Relaxed crystal structures

RbY(SeO3)Cl2 (P-1), relaxed in r2SCAN:
{"group": "P-1", "cell": {"a": 6.584, "b": 6.988, "c": 8.833, "alpha": 81.11, "beta": 74.7, "gamma": 88.85}, "sites": [["Rb", "2i", 0.2348, 0.2183, 0.3845], ["Y", "2i", 0.1399, 0.7527, 0.9804], ["Se", "2i", 0.369, 0.2595, 0.9117], ["Cl", "2i", 0.105, 0.6877, 0.2888], ["Cl", "2i", 0.2439, 0.8291, 0.6655], ["O", "2i", 0.1828, 0.0763, 0.9855], ["O", "2i", 0.1859, 0.4301, 0.9702], ["O", "2i", 0.4969, 0.7588, 0.95]]}

YOBr (P4/nmm), relaxed in r2SCAN:
{"group": "P4/nmm", "origin": 2, "cell": {"a": 3.84, "c": 8.585}, "sites": [["Y", "2c", 0.25, 0.25, 0.1312], ["Br", "2c", 0.25, 0.25, 0.6762], ["O", "2a", 0.75, 0.25, 0]]}

LuYO2Br2 (Pmma), relaxed in r2SCAN:
{"group": "Pmma", "cell": {"a": 5.37, "b": 5.372, "c": 8.624}, "sites": [["Y", "2e", 0.25, 0, 0.1334], ["Lu", "2f", 0.25, 0.5, 0.8747], ["Br", "2f", 0.25, 0.5, 0.322], ["Br", "2e", 0.25, 0, 0.6792], ["O", "4g", 0, 0.2526, 0]]}

Y2O2BrCl (P4mm), relaxed in r2SCAN:
{"group": "P4mm", "cell": {"a": 3.823, "c": 8.011}, "sites": [["Y", "1a", 0, 0, 0.1387], ["Y", "1b", 0.5, 0.5, 0.8555], ["Br", "1b", 0.5, 0.5, 0.3459], ["Cl", "1a", 0, 0, 0.6764], ["O", "2c", 0.5, 0, -0.0017]]}

YOBr (R-3m), relaxed in r2SCAN:
{"group": "R-3m", "cell": {"a": 3.834, "c": 30.48}, "sites": [["Y", "6c", 0, 0, 0.1202], ["O", "6c", 0, 0, 0.1946], ["Br", "6c", 0, 0, 0.3904]]}

LaYO2Br2 (P4mm), relaxed in r2SCAN:
{"group": "P4mm", "cell": {"a": 3.966, "c": 8.381}, "sites": [["La", "1a", 0, 0, 0.158], ["Y", "1b", 0.5, 0.5, 0.8776], ["Br", "1b", 0.5, 0.5, 0.3515], ["Br", "1a", 0, 0, 0.681], ["O", "2c", 0.5, 0, 0.0052]]}

YOBr (Pmmn), relaxed in r2SCAN:
{"group": "Pmmn", "origin": 2, "cell": {"a": 3.839, "b": 4.161, "c": 9.269}, "sites": [["Y", "2b", 0.25, 0.75, 0.1121], ["O", "2a", 0.25, 0.25, 0.0245], ["Br", "2a", 0.25, 0.25, 0.6639]]}
